Relaxed point defects in Sn6SiO8 (P63mc)

Each is one defect in a periodic cell, named by the atoms that it adds and removes. Nearby atoms may have rearranged, and its site needn't be the most stable one. Unless it was free, the lattice is the bulk crystal's, which may come from another functional.

One Sn vacancy (O48Si6Sn35), relaxed in r2SCAN:
89
Lattice="0 0 11.8471 10.982 6.3405 0 -10.982 6.3405 0" pbc="T T T"
O 2.407 3.017 0.242
Sn -1.87 5.163 0.385
Sn -0.332 1.966 0.473
O -5.031 3.05 0.529
O -7.587 6.9 0.461
O 6.983 6.936 0.547
O -1.383 9.495 0.468
O -2.395 2.739 0.577
O -0.453 7.052 0.595
O -5.95 8.993 0.575
O 1.262 9.103 0.57
O 2.053 5.896 0.736
O 5.697 5.111 2.026
O -5.899 5.179 1.955
O 8.762 5.186 1.971
O -3.706 8.822 2.02
O 3.577 8.823 2.026
O 2.01 11.481 1.997
O -1.001 5.1 2.259
Sn 0.713 6.323 2.272
O -0.061 2.257 2.404
Sn -7.443 6.36 2.703
Sn 5.465 3.196 2.768
Sn -5.611 3.273 2.766
Sn 7.24 6.312 2.81
Sn -1.966 9.634 2.824
Sn 1.869 9.623 2.921
Sn -1.265 3.416 3.479
O -3.585 10.597 4.2
O 3.572 10.594 4.186
O 0.28 4.174 4.689
O 3.554 2.143 5.634
Sn -5.725 7.252 5.66
O 0.002 8.301 5.652
O 7.318 8.453 5.703
Sn 3.901 4.174 5.82
Sn 0.088 10.384 5.762
Si -3.585 10.539 5.826
Si 3.636 10.57 5.815
Sn -3.493 4.166 5.95
Sn 8.998 7.272 5.911
Sn 5.431 7.634 5.859
Sn 1.735 1.241 6.032
Sn 1.725 7.206 6.012
Sn -1.861 7.477 6.029
Si 0.09 4.227 6.273
O 5.96 3.592 6.359
O -7.17 5.761 6.393
O -2.394 9.566 6.402
O 4.865 9.655 6.374
O 2.225 9.972 6.42
O 7.58 5.691 6.477
O -1.397 3.704 6.724
O 0.335 5.735 6.87
O 1.214 3.231 6.969
O -5.66 7.537 7.751
O 3.846 3.882 7.94
O 5.761 7.526 7.928
O -0.011 10.25 7.865
O -3.691 3.846 8.042
O 8.848 7.562 7.995
O -8.724 7.477 8.091
O -1.465 7.561 8.092
O 1.622 7.712 8.063
Sn -5.282 9.408 8.571
Sn 1.862 9.707 8.616
Sn -7.064 6.321 8.706
Sn 7.301 6.374 8.736
Sn 2.268 3.019 8.838
Sn -1.896 3.12 8.819
Sn -1.685 9.523 8.838
Sn 5.581 9.378 8.884
Sn 0.14 6.616 8.987
O -7.144 8.373 10.09
O 7.182 8.435 10.193
O -0.098 8.504 10.194
Sn 1.603 4.637 11.164
O 7.179 4.254 11.522
O 3.504 10.539 11.53
O -0.196 4.035 11.691
Sn -5.621 5.086 11.722
Si -7.322 8.412 11.736
Sn -1.953 11.526 11.737
Sn -9.169 5.355 11.777
Sn 5.484 5.408 11.821
Sn -3.836 8.541 11.8
Si -0.157 8.529 11.836
Sn 3.292 8.463 11.832
Si 7.202 8.471 11.839
